Relaxed structures from a DFT study of N on O's site in amorphous In-Zn oxide (In:Zn = 2:1)

They can include metastable forms and reference structures, such as a clean host or a free molecule. Learned potentials proposed many of the starting structures, and made any amorphous part.

A periodic cell (In48NO95Zn24, charge -1), relaxed in HSE06:
168
Lattice="13.0295 0 0 0 13.0295 0 0 0 13.0295" pbc="T T T"
In 8.839 6.389 0.132
In 7.22 11.383 0.095
O 0.226 2.258 0.23
O 0.452 11.848 0.166
O 9.376 2.738 0.307
O 10.828 5.448 0.304
N 6.653 6.476 0.494
O 0.368 6.667 0.645
In 7.635 1.662 0.761
In 2.19 2.235 0.793
Zn 1.804 5.3 0.779
O 9.971 8.105 0.836
O 3.28 6.636 0.94
O 4.288 1.932 1.052
In 12.415 10.369 1.09
O 5.101 9.856 1.201
Zn 2.131 11.859 1.176
In 12.438 0.578 1.258
Zn 4.778 0.015 1.367
In 1.749 8.245 1.406
In 10.589 3.782 1.643
In 6.876 4.602 1.578
In 6.486 8.32 1.622
O 6.741 12.77 1.61
O 7.806 10.1 1.675
In 11.624 6.863 1.755
O 1.55 0.589 1.979
O 2.302 3.948 2.036
O 11.548 11.888 2.119
O 8.829 5.112 2.174
O 12.721 8.747 2.273
O 11.425 2.035 2.438
O 2.21 10.225 2.361
O 6.799 2.529 2.476
Zn 9.262 9.031 2.6
Zn 4.771 2.796 2.707
O 5.302 4.737 2.907
O 11.739 5.028 2.897
In 3.871 6.332 2.881
O 4.138 12.308 3.016
In 4.309 10.194 3.121
O 7.817 7.819 3.221
O 2.029 7.259 3.317
O 5.035 8.016 3.266
O 8.957 0.338 3.368
O 10.509 7.625 3.428
In 7.59 11.64 3.366
Zn 2.661 0.405 3.609
Zn 10.487 11.946 3.664
O 3.44 2.185 4.009
Zn 2.325 3.77 3.961
In 9.009 6.195 3.998
O 9.326 10.457 4.054
In 10.532 1.704 4.246
In 7.418 1.681 4.316
O 6.173 10.364 4.29
Zn 1.724 10.651 4.259
In 12.092 8.538 4.399
O 8.939 3.004 4.619
O 3.557 5.341 4.725
In 6.464 8.25 4.831
In 12.148 4.74 4.898
O 1.565 12.508 4.894
In 5.562 4.84 5.089
O 3.536 10.252 5.134
O 11.342 13.003 5.065
O 7.184 6.121 5.152
In 1.777 6.471 5.223
O 0.401 9.771 5.242
O 6.954 12.861 5.177
O 12.738 6.742 5.303
O 5.958 2.834 5.397
O 1.227 4.343 5.468
O 11.489 2.963 5.639
O 10.217 5.596 5.635
Zn 5.273 11.638 5.595
Zn 0.08 0.4 5.705
Zn 4.308 1.799 5.681
Zn 9.315 9.715 5.919
O 11.038 8.931 6.21
O 4.18 0.024 6.333
O 7.884 8.461 6.394
In 9.597 3.679 6.505
Zn 2.488 12.242 6.621
O 5.247 8.172 6.667
O 1.091 1.621 6.832
In 3.378 9.109 6.907
O 2.41 7.246 6.977
Zn 10.693 12.592 6.956
In 11.303 6.984 7.109
O 9.379 0.992 7.165
O 5.447 5.317 7.163
O 9.227 11.212 7.224
In 7.634 12.76 7.245
O 7.812 4.259 7.329
In 7.542 6.313 7.328
In 12.904 10.101 7.251
In 2.012 3.476 7.35
O 12.566 12.193 7.416
O 3.945 2.656 7.464
Zn 6.587 9.407 7.501
O 1.997 10.533 7.47
O 5.956 11.255 7.525
In 6.035 3.307 7.754
O 12.7 5.503 7.892
O 6.426 1.263 8.003
O 9.447 6.736 8.12
Zn 4.401 0.746 8.219
In 4.288 6.6 8.246
O 12.692 8.258 8.197
O 10.272 3.672 8.422
Zn 1.137 6.71 8.507
In 0.653 0.713 8.659
O 2.792 5.158 8.738
Zn 10.031 1.766 8.799
O 2.614 12.938 8.772
In 12.193 3.831 8.97
O 3.724 8.426 9.026
O 1.173 3.08 9.288
O 7.216 9.612 9.316
In 9.18 10.71 9.281
O 11.939 1.638 9.351
Zn 2.203 10.88 9.358
O 6.455 6.54 9.491
O 7.77 12.353 9.501
In 5.809 11.359 9.734
O 0.373 10.48 9.837
O 6.191 3.212 9.874
O 10.232 9.073 9.993
O 10.682 12 10.024
O 5.071 0.321 10.146
In 6.982 1.293 10.148
In 9.511 6.916 10.1
In 12.512 8.621 10.298
O 1.118 7.241 10.411
O 9.049 1.871 10.472
In 2.645 4.092 10.55
O 3.722 11.005 10.471
In 6.449 8.33 10.735
O 0.916 0.304 10.798
Zn 2.76 8.12 10.842
In 6.597 4.88 10.947
O 11.387 6.943 10.948
In 3.124 0.129 11.013
O 11.656 3.837 11.07
In 12.485 11.761 11.23
O 8.673 5.207 11.279
In 9.543 0.023 11.426
In 12.608 1.93 11.367
Zn 9.669 3.483 11.486
O 4.492 4.829 11.57
O 8.338 7.9 11.595
O 4.631 8.052 11.639
O 3.102 2.237 11.656
O 6.113 10.436 11.662
In 12.568 5.615 11.936
O 1.361 4.632 12.041
O 7.508 0.408 12.143
In 9.881 9.299 12.121
O 11.903 9.81 12.179
O 9.065 11.151 12.231
O 11.4 0.412 12.306
Zn 4.777 2.961 12.413
In 4.079 10.137 12.423
O 2.243 9.144 12.597
Zn 4.748 6.442 12.724
O 6.615 3.42 12.827
O 3.612 12.254 12.949

A periodic cell (In48O96Zn24), relaxed in r2SCAN:
168
Lattice="13.0295 0 0 0 13.0295 0 0 0 13.0295" pbc="T T T"
In 7.199 11.423 0.079
O 0.466 11.846 0.117
In 8.99 6.352 0.19
O 12.973 2.474 0.292
O 10.981 5.408 0.297
O 9.512 2.753 0.41
In 2.067 2.411 0.616
O 6.476 6.57 0.55
O 0.402 6.74 0.561
Zn 1.795 5.379 0.761
O 3.29 6.69 0.918
O 10.046 8.109 0.876
O 4.197 2.005 0.973
In 7.993 1.444 1.131
In 12.527 10.293 1.065
Zn 2.183 11.955 1.125
In 12.436 0.457 1.246
O 4.973 9.836 1.19
Zn 4.754 0.123 1.281
In 11.255 3.558 1.345
In 1.76 8.258 1.341
In 6.856 4.557 1.51
In 6.428 8.409 1.657
O 7.834 10.122 1.654
O 6.617 12.683 1.669
O 1.507 0.726 1.767
In 11.69 6.805 1.783
O 2.311 4.017 1.993
O 8.692 5.321 2.05
O 2.011 10.258 2.223
O 11.623 11.746 2.197
O 12.694 8.678 2.322
O 6.683 2.548 2.388
O 11.583 1.876 2.519
Zn 4.65 2.892 2.61
Zn 9.284 9.027 2.592
O 11.964 4.932 2.815
O 3.844 12.333 2.783
O 5.307 4.795 2.884
In 3.869 6.363 2.873
O 8.745 0.586 3.008
In 4.181 10.272 3.111
O 7.761 7.904 3.224
O 2.008 7.281 3.264
O 4.967 8.091 3.299
In 7.703 11.663 3.345
O 10.445 7.532 3.418
Zn 2.502 0.545 3.459
O 3.369 2.227 3.947
Zn 2.229 3.789 3.898
In 8.906 6.18 3.973
Zn 1.368 10.761 4.011
Zn 11.178 11.452 4.024
In 10.364 1.615 4.116
O 9.419 10.486 4.068
In 7.253 1.775 4.284
O 6.071 10.485 4.278
In 11.963 8.53 4.398
O 8.846 3.024 4.55
O 3.517 5.343 4.727
O 1.335 12.656 4.68
In 6.408 8.33 4.84
In 12.061 4.671 4.861
O 12.77 10.348 4.945
O 3.121 10.285 4.973
In 5.527 4.877 5.102
In 1.688 6.438 5.123
O 11.198 13.024 5.109
O 7.119 6.191 5.169
O 7.085 12.902 5.158
O 12.662 6.767 5.265
O 5.815 2.849 5.403
O 1.14 4.34 5.394
O 11.418 2.845 5.557
O 10.165 5.529 5.583
Zn 5.419 11.799 5.597
Zn 12.968 0.605 5.676
Zn 4.121 1.843 5.663
Zn 9.253 9.775 5.965
O 4.088 0.006 6.219
Zn 2.446 12.086 6.171
O 10.96 8.924 6.258
O 7.807 8.538 6.412
In 9.54 3.568 6.469
O 5.102 8.308 6.637
O 1.051 1.684 6.798
In 3.209 9.191 6.794
O 2.282 7.301 6.856
Zn 10.64 12.719 7.04
In 11.263 6.945 7.084
O 9.316 1.127 7.191
O 7.725 4.216 7.225
O 5.427 5.406 7.229
In 12.711 10.205 7.241
In 1.914 3.544 7.319
O 1.822 10.632 7.335
O 9.209 11.285 7.262
In 7.63 12.834 7.302
O 3.853 2.678 7.447
In 7.55 6.293 7.351
O 12.502 12.306 7.423
Zn 6.501 9.46 7.511
O 5.94 11.334 7.509
In 5.947 3.299 7.74
O 12.697 5.474 7.798
O 6.283 1.241 8.003
In 4.066 6.675 8.035
O 9.45 6.737 8.092
O 12.69 8.278 8.136
Zn 4.318 0.717 8.167
O 10.196 3.753 8.401
Zn 1.056 6.737 8.466
In 0.649 0.76 8.638
O 2.647 5.214 8.641
O 2.617 12.999 8.85
Zn 9.961 1.86 8.853
In 12.133 3.857 8.95
O 3.46 8.425 8.955
Zn 2.167 10.932 9.247
O 11.877 1.672 9.317
O 1.125 3.092 9.288
O 7.153 9.676 9.312
In 9.125 10.755 9.343
O 6.908 6.598 9.58
O 7.747 12.439 9.555
O 0.329 10.493 9.745
In 5.762 11.409 9.74
O 6.141 3.238 9.848
O 10.134 9.071 9.984
O 10.68 12.054 9.987
In 9.326 6.913 10.095
O 5.073 0.349 10.247
In 6.933 1.343 10.247
In 12.397 8.636 10.238
O 0.972 7.15 10.427
O 3.693 10.972 10.369
O 9.004 1.939 10.522
In 2.616 4.138 10.487
O 0.852 0.381 10.819
Zn 2.639 8.144 10.773
In 6.491 8.392 10.79
In 6.622 4.896 10.917
In 3.084 0.176 10.994
O 11.626 3.895 11.045
O 11.246 6.98 10.952
In 12.475 11.771 11.193
In 9.52 0.044 11.416
In 12.523 1.97 11.351
O 8.696 5.212 11.405
O 4.444 4.907 11.451
O 4.604 8.059 11.523
O 3.054 2.3 11.616
Zn 9.653 3.498 11.591
O 6.074 10.452 11.675
In 12.63 5.724 11.809
O 8.295 7.899 11.779
O 1.368 4.578 12.069
O 11.912 9.815 12.139
O 8.983 11.107 12.067
In 9.886 9.28 12.153
O 11.377 0.4 12.33
O 7.598 0.469 12.315
Zn 4.772 3.008 12.373
In 4.029 10.151 12.351
O 2.196 9.132 12.481
Zn 4.635 6.473 12.614
O 6.569 3.626 12.702
O 3.621 12.273 12.858
